Relaxed structures from a DFT study of the intrinsic stacking fault on (111) in a random zinc-blende Ga0.5Al0.5P alloy

They can include metastable forms and reference structures, such as a clean host or a free molecule. Learned potentials proposed many of the starting structures, and made any amorphous part.

The alloy (36 Al, 36 Ga and 72 P atoms), relaxed in r2SCAN:
144
Lattice="11.5957 -6.6948 0 0 13.3896 0 -1.9326 1.1158 18.9631" pbc="T T T"
Ga 1.936 -1.117 0.411
Al 5.793 -1.119 0.403
Al 9.662 -1.115 0.399
Ga 0 2.228 0.406
Al 3.863 2.229 0.4
Ga 7.728 2.233 0.405
Al 1.937 5.58 0.405
Ga 5.8 5.586 0.415
Al 9.661 5.582 0.41
Al 0.001 8.929 0.402
Ga 3.87 8.928 0.408
Ga 7.725 8.922 0.408
P 1.933 -1.116 2.785
P 5.793 -1.122 2.782
P 9.663 -1.117 2.777
P 0.002 2.228 2.781
P 3.865 2.224 2.777
P 7.731 2.233 2.78
P 1.939 5.58 2.782
P 5.799 5.583 2.787
P 9.66 5.585 2.785
P 0.004 8.932 2.779
P 3.866 8.927 2.782
P 7.723 8.925 2.781
Al 9.661 -3.352 3.564
Ga 0 -0.001 3.573
Ga 3.864 -0.006 3.576
Al 7.727 0 3.567
Al 1.938 3.345 3.568
Al 5.795 3.346 3.565
Al 9.664 3.352 3.569
Al 0.003 6.698 3.566
Ga 3.87 6.699 3.577
Ga 7.727 6.7 3.577
Ga 1.938 10.044 3.57
Ga 5.793 10.037 3.575
P 9.664 -3.35 5.934
P 0 0.001 5.939
P 3.867 0 5.94
P 7.729 0.002 5.936
P 1.937 3.35 5.937
P 5.798 3.349 5.934
P 9.658 3.349 5.938
P -0.004 6.694 5.935
P 3.866 6.693 5.941
P 7.729 6.694 5.94
P 1.932 10.042 5.935
P 5.798 10.038 5.939
Al 7.732 -2.233 6.724
Al 1.935 1.12 6.726
Ga 5.799 1.122 6.726
Ga 9.66 1.12 6.728
Al 0.002 4.462 6.726
Ga 3.871 4.463 6.729
Ga 7.725 4.464 6.726
Al 1.928 7.809 6.725
Ga 5.798 7.805 6.726
Ga 9.661 7.809 6.724
Al -0.002 11.156 6.725
Al 3.865 11.156 6.724
P 9.668 -5.58 9.091
P 7.73 -2.23 9.093
P 1.935 1.114 9.095
P 5.797 1.118 9.092
P 9.664 1.118 9.094
P 0.005 4.461 9.093
P 3.865 4.462 9.094
P 7.73 4.467 9.09
P 1.932 7.807 9.093
P 5.797 7.808 9.094
P 0.004 11.156 9.094
P 3.864 11.155 9.092
Al 7.733 -4.465 9.878
Ga 1.934 -1.115 9.886
Al 5.793 -1.113 9.88
Al 9.668 -1.115 9.882
Ga 0.005 2.231 9.879
Ga 3.865 2.233 9.882
Al 7.729 2.238 9.878
Ga 1.935 5.578 9.882
Ga 5.794 5.576 9.879
Al 9.667 5.577 9.88
Ga 0.002 8.925 9.884
Al 3.861 8.923 9.884
P 7.728 -4.462 12.248
P 1.934 -1.117 12.249
P 5.795 -1.112 12.248
P 9.663 -1.109 12.249
P -0.001 2.23 12.247
P 3.865 2.232 12.248
P 7.73 2.235 12.248
P 1.933 5.579 12.247
P 5.794 5.578 12.246
P 9.662 5.577 12.248
P 0 8.928 12.249
P 3.863 8.926 12.251
Al 5.793 -3.343 13.041
Al 9.664 -3.343 13.037
Ga 3.863 0.001 13.037
Al 7.727 0.004 13.041
Al 1.931 3.346 13.036
Ga 5.796 3.347 13.034
Ga 9.665 3.346 13.037
Ga 0.005 6.698 13.034
Ga 3.862 6.694 13.032
Al 7.728 6.693 13.037
Ga 1.931 10.043 13.037
Al 0.001 13.386 13.037
P 5.797 -3.345 15.407
P 9.663 -3.348 15.405
P 0.003 0 15.404
P 3.864 0 15.402
P 7.729 -0.001 15.406
P 1.932 3.344 15.403
P 5.798 3.345 15.401
P 9.669 3.347 15.403
P 0.003 6.694 15.401
P 3.866 6.693 15.4
P 7.731 6.696 15.405
P 1.934 10.043 15.403
Al 9.667 -5.578 16.204
Ga 3.864 -2.229 16.197
Ga 7.729 -2.232 16.202
Ga 1.933 1.112 16.198
Ga 5.794 1.114 16.194
Al 9.665 1.113 16.196
Ga -0.002 4.462 16.196
Al 3.865 4.461 16.197
Al 7.732 4.461 16.195
Al 1.936 7.81 16.196
Al 5.795 7.813 16.2
Ga 0.008 11.161 16.198
P 3.867 -2.233 18.572
P 7.727 -2.237 18.576
P 1.931 1.113 18.572
P 5.793 1.117 18.57
P 9.667 1.116 18.572
P -0.003 4.464 18.572
P 3.865 4.469 18.574
P 7.729 4.465 18.572
P 1.937 7.812 18.574
P 5.796 7.811 18.576
P 9.665 7.808 18.579
P 0.005 11.16 18.574

The alloy (36 Al, 36 Ga and 72 P atoms), relaxed in r2SCAN:
144
Lattice="11.5957 -6.6948 0 0 13.3896 0 0 -2.2316 18.9632" pbc="T T T"
Al 7.725 -4.466 0.403
Ga 1.934 -1.122 0.406
Al 5.795 -1.119 0.4
Ga 9.659 -1.112 0.401
Al 0 2.231 0.399
Al 3.868 2.233 0.402
Ga 7.733 2.236 0.411
Al 11.594 2.235 0.407
Al 1.935 5.581 0.403
Ga 5.801 5.578 0.415
Ga 9.658 5.572 0.415
Ga 3.867 8.929 0.409
P 7.725 -4.469 2.782
P 1.935 -1.121 2.781
P 5.799 -1.123 2.777
P 9.663 -1.113 2.778
P 0 2.231 2.777
P 3.871 2.232 2.78
P 7.732 2.235 2.785
P 11.594 2.238 2.784
P 1.936 5.583 2.78
P 5.798 5.578 2.787
P 9.656 5.577 2.786
P 3.865 8.926 2.784
Ga 5.796 -3.353 3.576
Al 9.659 -3.347 3.566
Al -0.001 -0.005 3.564
Al 3.871 -0.003 3.567
Al 7.728 -0.001 3.565
Al 1.936 3.35 3.567
Ga 5.803 3.35 3.576
Ga 9.661 3.351 3.578
Al 0.001 6.699 3.568
Ga 3.869 6.697 3.57
Ga 7.726 6.69 3.576
Ga 1.933 10.041 3.575
P 5.8 -3.348 5.94
P 9.662 -3.346 5.935
P 0.002 -0.003 5.934
P 3.87 0.002 5.936
P 7.731 0.001 5.934
P 11.591 0.001 5.937
P 1.929 3.346 5.935
P 5.799 3.344 5.941
P 9.662 3.345 5.94
P 3.865 6.694 5.935
P 7.731 6.69 5.94
P 1.933 10.042 5.94
Al 9.665 -5.58 6.724
Al 3.868 -2.228 6.726
Ga 7.732 -2.226 6.725
Ga 11.593 -2.228 6.727
Al 1.936 1.114 6.727
Ga 5.804 1.115 6.73
Ga 9.658 1.116 6.726
Al 3.861 4.461 6.725
Ga 7.731 4.456 6.726
Ga 11.594 4.461 6.724
Al 1.93 7.808 6.726
Al 5.798 7.808 6.724
P 9.662 -5.575 9.092
P 3.867 -2.231 9.094
P 7.729 -2.227 9.091
P 1.936 1.116 9.094
P 5.796 1.117 9.094
P 9.661 1.122 9.091
P 0 4.467 9.093
P 3.864 4.462 9.093
P 7.728 4.462 9.093
P 1.936 7.811 9.094
P 5.795 7.81 9.092
P 0.004 11.159 9.091
Al 7.725 -4.459 9.88
Ga 1.937 -1.115 9.879
Ga 5.797 -1.114 9.881
Al 9.661 -1.109 9.878
Al 0.005 2.234 9.882
Ga 3.867 2.232 9.883
Ga 7.726 2.23 9.88
Ga 1.934 5.579 9.884
Al 5.793 5.577 9.884
Al 9.665 5.579 9.878
Al 0.003 8.926 9.88
Ga 3.866 8.928 9.886
P 7.729 -4.461 12.248
P 1.933 -1.119 12.247
P 5.799 -1.117 12.247
P 9.664 -1.114 12.248
P 0.001 2.236 12.25
P 3.866 2.23 12.247
P 7.727 2.229 12.246
P 1.933 5.579 12.249
P 9.662 5.579 12.248
P 0 8.923 12.248
P 3.868 8.924 12.249
P 5.796 5.577 12.251
Ga 5.797 -3.347 13.037
Al 9.66 -3.344 13.041
Al 0.002 0.003 13.036
Al 3.865 -0.003 13.035
Ga 7.73 -0.001 13.034
Ga 5.795 3.345 13.032
Al 9.662 3.344 13.037
Ga 1.938 3.35 13.035
Ga 0.002 6.692 13.038
Ga 3.864 6.694 13.036
Al 7.727 6.697 13.04
Al 1.935 10.038 13.037
P 5.797 -3.345 15.403
P 9.661 -3.345 15.406
P -0.001 0 15.405
P 3.865 -0.002 15.403
P 7.73 -0.002 15.401
P 1.935 3.349 15.402
P 5.798 3.346 15.401
P 9.663 3.349 15.404
P 0.005 6.695 15.403
P 3.865 6.696 15.402
P 7.729 6.697 15.406
P 1.935 10.044 15.405
Ga 9.661 -5.574 16.199
Ga 3.866 -2.234 16.198
Ga 7.729 -2.232 16.197
Ga 1.932 1.116 16.193
Al 5.798 1.114 16.198
Al 9.664 1.115 16.196
Al 0 4.462 16.198
Al 3.869 4.464 16.197
Al 7.729 4.463 16.201
Ga 1.939 7.814 16.197
Ga 5.795 7.815 16.194
Al 0.001 11.157 16.204
P 9.659 -5.578 18.573
P 3.863 -2.231 18.572
P 7.728 -2.227 18.572
P 1.934 1.117 18.57
P 5.802 1.117 18.575
P 9.662 1.116 18.574
P 0 4.465 18.573
P 3.871 4.465 18.575
P 7.732 4.459 18.577
P 11.592 4.456 18.578
P 1.935 7.808 18.574
P 5.795 7.809 18.57

The alloy (36 Al, 36 Ga and 72 P atoms), relaxed in r2SCAN:
144
Lattice="11.5957 -6.6948 0 0 13.3896 0 1.9326 1.1158 18.9637" pbc="T T T"
Ga 11.591 -4.468 0.409
Ga 5.799 -1.114 0.409
Al 9.659 -1.117 0.404
Ga 3.862 2.226 0.405
Al 7.728 2.229 0.402
Ga 11.596 2.237 0.404
Al 1.932 5.579 0.401
Al 5.801 5.579 0.408
Ga 9.665 5.584 0.415
Al 3.868 8.928 0.4
Ga 7.734 8.928 0.408
Al 1.93 12.276 0.406
P 11.588 -4.464 2.783
P 5.797 -1.115 2.783
P 9.657 -1.121 2.782
P 3.866 2.227 2.78
P 7.732 2.223 2.778
P 11.599 2.235 2.779
P 1.933 5.577 2.778
P 5.804 5.58 2.783
P 9.664 5.583 2.787
P 3.87 8.932 2.777
P 7.731 8.927 2.782
P 1.931 12.28 2.783
Ga 9.658 -3.352 3.575
Ga 3.865 -0.001 3.574
Ga 7.729 -0.006 3.577
Al 11.593 0 3.565
Al 1.931 3.342 3.565
Al 5.803 3.344 3.566
Al 9.662 3.346 3.565
Al 3.868 6.698 3.566
Ga 7.736 6.699 3.577
Ga 11.594 6.7 3.577
Al 1.935 10.047 3.569
Ga 5.803 10.045 3.569
P 9.664 -3.352 5.94
P 3.866 0 5.94
P 7.733 0 5.94
P 11.595 0.003 5.935
P 1.934 3.345 5.934
P 5.802 3.35 5.936
P 9.664 3.35 5.934
P 3.862 6.695 5.934
P 7.732 6.693 5.941
P 11.596 6.694 5.94
P 1.929 10.044 5.937
P 5.798 10.042 5.935
Al 7.731 -2.234 6.724
Al 11.598 -2.232 6.724
Ga 1.931 1.114 6.725
Al 5.801 1.12 6.726
Ga 9.665 1.122 6.725
Al 3.868 4.462 6.726
Ga 7.737 4.463 6.729
Ga 11.592 4.464 6.726
Ga 1.93 7.815 6.727
Al 5.794 7.809 6.725
Ga 9.664 7.804 6.726
Al 3.864 11.156 6.726
P 7.727 -2.234 9.093
P 11.593 -2.23 9.093
P 1.935 1.114 9.092
P 5.798 1.114 9.095
P 9.66 1.118 9.091
P 3.867 4.461 9.093
P 7.728 4.463 9.093
P 11.593 4.468 9.091
P 1.931 7.813 9.093
P 5.795 7.807 9.093
P 9.66 7.808 9.094
P 3.868 11.156 9.094
Al 11.596 -4.465 9.879
Ga 5.798 -1.115 9.886
Al 9.656 -1.113 9.881
Ga 3.869 2.231 9.879
Ga 7.729 2.233 9.882
Al 11.593 2.238 9.878
Al 1.936 5.58 9.881
Ga 5.798 5.578 9.882
Ga 9.658 5.575 9.879
Ga 3.866 8.925 9.884
Al 7.725 8.923 9.884
Al 1.935 12.272 9.88
P 11.595 -4.462 12.249
P 5.801 -1.116 12.25
P 9.662 -1.112 12.249
P 3.866 2.23 12.247
P 7.732 2.233 12.248
P 11.597 2.235 12.247
P 1.934 5.585 12.248
P 5.8 5.579 12.247
P 9.661 5.578 12.246
P 3.868 8.928 12.249
P 1.934 12.272 12.248
P 7.731 8.926 12.252
Al 9.661 -3.343 13.042
Al 3.868 -0.003 13.038
Ga 7.73 0.002 13.037
Al 11.594 0.005 13.041
Al 5.797 3.346 13.035
Ga 9.663 3.347 13.034
Al 1.935 3.353 13.037
Ga 3.87 6.698 13.034
Ga 7.729 6.694 13.032
Al 11.595 6.693 13.037
Ga 1.936 10.04 13.036
Ga 5.798 10.043 13.037
P 9.662 -3.345 15.408
P 3.868 0.001 15.405
P 7.728 0.001 15.403
P 11.593 0 15.406
P 1.931 3.347 15.405
P 5.794 3.344 15.404
P 9.662 3.345 15.402
P 3.866 6.692 15.401
P 7.732 6.693 15.4
P 11.595 6.695 15.405
P 1.936 10.041 15.402
P 5.801 10.044 15.402
Ga 7.731 -2.225 16.198
Ga 11.595 -2.231 16.203
Al 1.933 1.117 16.203
Ga 5.801 1.114 16.201
Ga 9.658 1.112 16.195
Ga 3.863 4.459 16.199
Al 7.727 4.459 16.197
Al 11.599 4.461 16.196
Al 1.933 7.809 16.197
Al 5.799 7.809 16.192
Al 9.663 7.813 16.201
Ga 3.869 11.159 16.193
P 7.735 -2.227 18.574
P 11.597 -2.233 18.576
P 1.93 1.116 18.577
P 5.799 1.113 18.575
P 9.66 1.114 18.571
P 3.86 4.458 18.574
P 7.727 4.463 18.572
P 11.595 4.467 18.573
P 1.93 7.813 18.572
P 5.801 7.81 18.569
P 9.665 7.811 18.577
P 3.866 11.16 18.57

The alloy (36 Al, 36 Ga and 72 P atoms), relaxed in r2SCAN:
144
Lattice="11.5957 -6.6948 0 0 13.3896 0 0 -2.2316 18.9639" pbc="T T T"
Ga 9.66 -5.58 0.393
Ga 3.863 -2.235 0.387
Al 7.728 -2.233 0.389
Ga 1.932 1.114 0.384
Al 5.8 1.12 0.391
Ga 9.66 1.119 0.391
Al -0.001 4.461 0.389
Al 3.872 4.465 0.393
Ga 7.733 4.465 0.399
Al 1.938 7.814 0.392
Ga 5.8 7.814 0.393
Al 0.001 11.156 0.396
P 9.659 -5.582 2.768
P 3.865 -2.234 2.764
P 7.724 -2.231 2.766
P 11.593 -2.231 2.765
P 1.932 1.114 2.761
P 5.798 1.123 2.767
P 9.661 1.119 2.767
P 3.871 4.466 2.769
P 7.732 4.463 2.773
P 1.939 7.812 2.768
P 5.8 7.81 2.768
P 0.002 11.15 2.771
Al 11.595 -6.702 3.558
Ga 5.794 -3.351 3.563
Al 9.657 -3.348 3.561
Al 3.867 0.001 3.557
Al 7.727 0.004 3.561
Al 1.934 3.348 3.558
Ga 9.663 3.348 3.569
Ga 5.803 3.352 3.572
Al 0.001 6.699 3.56
Ga 3.871 6.698 3.563
Ga 7.728 6.691 3.564
Ga 1.937 10.04 3.569
P 5.802 -3.346 5.937
P 9.66 -3.346 5.939
P 0.001 -0.005 5.936
P 3.872 0.006 5.935
P 7.731 0.003 5.939
P 11.589 0.002 5.938
P 1.925 3.348 5.935
P 5.801 3.344 5.945
P 9.663 3.343 5.942
P 3.865 6.695 5.936
P 7.731 6.688 5.938
P 1.932 10.043 5.942
Al 9.664 -5.582 6.723
Al 3.869 -2.226 6.722
Ga 7.731 -2.225 6.731
Ga 11.59 -2.227 6.732
Al 1.935 1.114 6.724
Ga 5.805 1.116 6.737
Ga 9.658 1.115 6.734
Al 3.86 4.461 6.723
Ga 7.733 4.456 6.731
Ga 11.593 4.46 6.73
Al 1.929 7.808 6.725
Al 5.799 7.809 6.721
P 9.661 -5.578 9.093
P 3.867 -2.233 9.092
P 7.728 -2.229 9.096
P 1.936 1.114 9.092
P 5.796 1.115 9.1
P 9.662 1.12 9.097
P 0 4.466 9.097
P 3.863 4.46 9.092
P 7.729 4.46 9.097
P 1.936 7.809 9.094
P 5.795 7.809 9.091
P 0.004 11.157 9.095
Al 7.724 -4.462 9.882
Ga 1.939 -1.116 9.879
Ga 5.796 -1.115 9.885
Al 9.661 -1.11 9.882
Al 0.004 2.232 9.882
Ga 3.865 2.231 9.885
Ga 7.726 2.229 9.884
Ga 1.935 5.578 9.886
Al 5.792 5.576 9.884
Al 9.665 5.578 9.881
Al 0.004 8.924 9.883
Ga 3.866 8.928 9.885
P 1.933 -1.116 12.247
P 0.001 2.239 12.249
P 3.866 2.233 12.25
P 7.727 2.232 12.25
P 3.868 8.927 12.249
P 7.728 -4.459 12.25
P 5.798 -1.115 12.25
P 9.664 -1.112 12.25
P 1.933 5.581 12.251
P 5.796 5.579 12.251
P 9.661 5.581 12.251
P 0 8.925 12.251
Ga 5.796 -3.346 13.04
Al 9.66 -3.343 13.042
Al 0.002 0.005 13.036
Al 3.864 -0.001 13.038
Ga 7.729 0 13.036
Ga 5.795 3.348 13.034
Al 9.662 3.346 13.04
Ga 1.937 3.352 13.038
Ga 0.002 6.694 13.04
Ga 3.864 6.696 13.037
Al 7.726 6.699 13.043
Al 1.935 10.04 13.038
P 5.796 -3.347 15.407
P 9.661 -3.348 15.407
P 0 0 15.404
P 3.864 -0.005 15.406
P 7.73 -0.005 15.402
P 1.934 3.345 15.405
P 5.799 3.345 15.402
P 9.662 3.346 15.41
P 0.004 6.693 15.406
P 3.866 6.695 15.402
P 7.729 6.696 15.41
P 1.935 10.042 15.406
Ga 9.662 -5.579 16.196
Ga 3.865 -2.236 16.197
Ga 7.728 -2.235 16.192
Ga 1.932 1.113 16.193
Al 5.798 1.113 16.193
Al 9.663 1.111 16.193
Al -0.001 4.461 16.194
Al 3.868 4.462 16.191
Al 7.729 4.464 16.197
Ga 1.939 7.812 16.191
Ga 5.794 7.814 16.193
Al 0.002 11.16 16.198
P 9.661 -5.581 18.561
P 3.867 -2.233 18.56
P 7.729 -2.232 18.559
P 1.936 1.118 18.559
P 5.802 1.118 18.561
P 9.663 1.117 18.563
P 0.002 4.466 18.562
P 3.868 4.464 18.56
P 7.73 4.463 18.566
P 11.593 4.462 18.564
P 1.932 7.812 18.559
P 5.796 7.812 18.559

The alloy (36 Al, 36 Ga and 72 P atoms), relaxed in r2SCAN:
144
Lattice="11.5957 -6.6948 0 0 13.3896 0 1.9326 1.1158 18.9638" pbc="T T T"
Al 7.73 -2.233 0.389
Al 11.593 -2.237 0.391
Ga 1.931 1.111 0.39
Al 5.799 1.116 0.393
Ga 9.658 1.115 0.39
Al 3.869 4.462 0.389
Ga 7.733 4.466 0.394
Al 11.597 4.465 0.396
Al 1.936 7.813 0.39
Ga 5.802 7.814 0.393
Ga 9.662 7.81 0.397
Ga 3.865 11.158 0.388
P 7.733 -2.232 2.767
P 11.589 -2.238 2.767
P 1.934 1.111 2.767
P 5.798 1.112 2.768
P 9.656 1.116 2.767
P 3.864 4.462 2.765
P 7.73 4.469 2.767
P 11.597 4.467 2.77
P 1.931 7.814 2.766
P 5.803 7.814 2.767
P 9.665 7.811 2.772
P 3.869 11.157 2.764
Ga 9.657 -3.353 3.57
Ga 3.865 -0.005 3.563
Ga 7.729 -0.004 3.567
Al 11.59 -0.001 3.558
Al 1.93 3.342 3.56
Al 5.8 3.348 3.561
Al 9.661 3.352 3.559
Al 3.866 6.697 3.558
Ga 7.735 6.699 3.565
Ga 11.597 6.698 3.568
Al 1.934 10.046 3.564
Ga 5.802 10.045 3.56
P 9.664 -3.355 5.942
P 3.863 0.001 5.938
P 7.736 0.001 5.94
P 11.593 0.003 5.937
P 1.934 3.342 5.937
P 9.663 3.35 5.938
P 5.806 3.354 5.938
P 3.859 6.697 5.935
P 7.734 6.692 5.94
P 11.596 6.692 5.942
P 1.928 10.044 5.941
P 5.797 10.043 5.934
Al 7.731 -2.233 6.722
Al 11.597 -2.233 6.724
Ga 1.931 1.112 6.731
Al 5.801 1.121 6.721
Ga 9.665 1.123 6.732
Al 3.868 4.462 6.724
Ga 7.739 4.465 6.737
Ga 11.59 4.463 6.732
Ga 1.928 7.816 6.732
Al 5.794 7.809 6.722
Ga 9.665 7.802 6.731
Al 3.863 11.157 6.726
P 7.728 -2.233 9.091
P 11.595 -2.229 9.093
P 1.937 1.115 9.096
P 5.8 1.115 9.091
P 9.661 1.119 9.097
P 3.869 4.463 9.092
P 7.729 4.464 9.1
P 11.595 4.469 9.095
P 1.933 7.814 9.097
P 5.796 7.808 9.091
P 9.662 7.808 9.097
P 3.87 11.157 9.095
Al 11.597 -4.463 9.881
Ga 5.799 -1.114 9.886
Al 9.657 -1.114 9.882
Ga 3.872 2.233 9.879
Ga 7.728 2.232 9.884
Al 11.594 2.238 9.881
Al 1.937 5.58 9.883
Ga 5.798 5.58 9.885
Ga 9.659 5.576 9.884
Ga 3.868 8.926 9.885
Al 7.724 8.924 9.884
Al 1.937 12.272 9.883
P 5.799 -1.117 12.25
P 3.864 2.229 12.247
P 7.73 2.231 12.25
P 5.797 5.578 12.249
P 9.659 5.578 12.25
P 11.593 -4.463 12.251
P 9.66 -1.114 12.251
P 11.595 2.234 12.25
P 1.932 5.584 12.25
P 3.865 8.926 12.25
P 7.728 8.925 12.251
P 1.932 12.271 12.251
Al 9.658 -3.345 13.043
Al 3.867 -0.003 13.039
Ga 7.728 0.001 13.041
Al 11.592 0.003 13.042
Al 5.796 3.345 13.037
Ga 9.661 3.346 13.035
Al 1.934 3.351 13.037
Ga 3.869 6.698 13.038
Ga 7.727 6.693 13.033
Al 11.594 6.692 13.041
Ga 1.934 10.04 13.039
Ga 5.796 10.043 13.036
P 9.662 -3.344 15.41
P 3.868 0.002 15.407
P 7.729 0.002 15.407
P 11.595 0 15.408
P 1.933 3.349 15.405
P 5.797 3.344 15.406
P 9.663 3.344 15.401
P 3.868 6.694 15.405
P 7.733 6.694 15.402
P 11.597 6.696 15.41
P 1.938 10.042 15.405
P 5.8 10.044 15.401
Ga 7.727 -2.227 16.193
Ga 11.595 -2.231 16.197
Al 1.935 1.119 16.2
Ga 5.798 1.113 16.198
Ga 9.662 1.114 16.192
Ga 3.865 4.461 16.193
Al 7.731 4.461 16.192
Al 11.597 4.459 16.192
Al 1.933 7.809 16.194
Al 5.801 7.811 16.19
Al 9.662 7.813 16.197
Ga 3.872 11.161 16.191
P 7.728 -2.23 18.559
P 11.593 -2.236 18.562
P 1.929 1.116 18.566
P 5.798 1.115 18.562
P 9.661 1.114 18.559
P 3.866 4.462 18.56
P 7.734 4.463 18.559
P 11.597 4.463 18.561
P 1.934 7.81 18.561
P 5.801 7.811 18.559
P 9.664 7.811 18.565
P 3.865 11.16 18.558

The alloy (36 Al, 36 Ga and 72 P atoms), relaxed in r2SCAN:
144
Lattice="11.5957 -6.6948 0 0 13.3896 0 -1.9326 1.1158 18.9638" pbc="T T T"
Al 7.729 -2.234 0.389
Ga 1.932 1.112 0.389
Al 5.799 1.117 0.393
Ga 9.661 1.116 0.387
Al 0 4.458 0.388
Al 3.87 4.464 0.391
Ga 7.734 4.466 0.395
Al 1.939 7.814 0.393
Ga 5.8 7.813 0.396
Ga 9.663 7.808 0.395
Al 0.004 11.159 0.395
Ga 3.864 11.157 0.389
P 3.867 -2.234 2.766
P 7.725 -2.236 2.766
P 1.933 1.113 2.765
P 5.792 1.117 2.768
P 9.66 1.117 2.764
P -0.002 4.46 2.764
P 3.865 4.47 2.767
P 7.731 4.467 2.769
P 1.939 7.814 2.769
P 5.8 7.811 2.771
P 9.665 7.806 2.769
P 0.007 11.157 2.769
Al 9.66 -3.352 3.561
Ga 3.861 -0.006 3.563
Al 7.725 -0.001 3.561
Al 1.935 3.348 3.56
Al 5.795 3.353 3.561
Al 9.665 3.35 3.56
Al 0 6.697 3.556
Ga 3.872 6.7 3.571
Ga 7.731 6.697 3.565
Ga 1.94 10.044 3.565
Ga 5.792 10.038 3.567
Ga 0.002 13.387 3.564
P 9.664 -3.353 5.938
P -0.002 0.001 5.939
P 3.869 0.001 5.937
P 7.728 0.003 5.939
P 9.656 3.348 5.938
P 1.94 3.353 5.937
P 5.798 3.351 5.939
P -0.008 6.696 5.934
P 3.868 6.692 5.944
P 7.731 6.692 5.94
P 1.933 10.043 5.938
P 5.798 10.035 5.94
Al 3.866 -2.233 6.723
Al 7.731 -2.233 6.724
Al 1.935 1.121 6.722
Ga 5.798 1.123 6.731
Ga 9.658 1.121 6.733
Al 0.002 4.462 6.723
Ga 3.873 4.464 6.738
Ga 7.725 4.464 6.733
Al 1.927 7.808 6.723
Ga 5.8 7.803 6.731
Ga 9.661 7.807 6.731
Al -0.003 11.156 6.724
P 9.666 -5.58 9.096
P 7.728 -2.229 9.093
P 1.934 1.115 9.092
P 5.794 1.119 9.096
P 9.663 1.119 9.098
P 0.003 4.463 9.092
P 3.863 4.464 9.1
P 7.729 4.469 9.096
P 1.93 7.808 9.092
P 5.795 7.808 9.097
P 0.003 11.157 9.093
P 3.862 11.157 9.092
Al 7.731 -4.463 9.881
Ga 1.933 -1.114 9.886
Al 5.791 -1.113 9.883
Al 9.667 -1.115 9.882
Ga 0.006 2.232 9.878
Ga 3.862 2.232 9.884
Al 7.728 2.238 9.881
Ga 1.932 5.579 9.885
Ga 5.793 5.576 9.884
Al 9.667 5.577 9.884
Ga 0.002 8.926 9.886
Al 3.859 8.924 9.884
P 1.936 -1.117 12.25
P 9.665 -1.111 12.25
P 0.001 2.229 12.247
P 3.867 2.23 12.25
P 7.732 2.234 12.25
P 1.934 5.578 12.25
P 5.796 5.578 12.249
P 7.729 -4.463 12.251
P 5.796 -1.114 12.251
P 9.665 5.576 12.251
P 0.002 8.927 12.251
P 3.865 8.925 12.251
Al 5.794 -3.345 13.043
Al 9.666 -3.343 13.036
Ga 3.864 0 13.041
Al 7.729 0.003 13.042
Al 1.932 3.345 13.037
Ga 5.797 3.346 13.035
Ga 9.666 3.345 13.039
Ga 0.005 6.698 13.038
Ga 3.863 6.694 13.034
Al 7.73 6.692 13.04
Ga 1.932 10.043 13.037
Al 0.003 13.386 13.038
P 5.795 -3.344 15.41
P 9.662 -3.346 15.404
P 0.001 0.002 15.406
P 3.862 0.002 15.407
P 7.728 0 15.408
P 1.93 3.344 15.406
P 5.796 3.344 15.401
P 9.667 3.347 15.406
P 0.001 6.694 15.405
P 3.865 6.694 15.402
P 7.729 6.696 15.41
P 1.932 10.044 15.402
Al 9.664 -5.576 16.199
Ga 3.861 -2.227 16.194
Ga 7.729 -2.231 16.196
Ga 1.932 1.112 16.198
Ga 5.795 1.114 16.191
Al 9.662 1.115 16.194
Ga -0.001 4.461 16.193
Al 3.864 4.461 16.192
Al 7.73 4.46 16.191
Al 1.935 7.811 16.191
Al 5.795 7.813 16.197
Ga 0.005 11.161 16.192
P 3.863 -2.231 18.56
P 7.728 -2.236 18.561
P 1.934 1.114 18.562
P 5.796 1.114 18.558
P 9.667 1.116 18.561
P 0.004 4.462 18.559
P 3.87 4.464 18.56
P 7.732 4.464 18.56
P 1.937 7.811 18.56
P 5.798 7.811 18.566
P 9.661 7.81 18.564
P 0.002 11.158 18.559
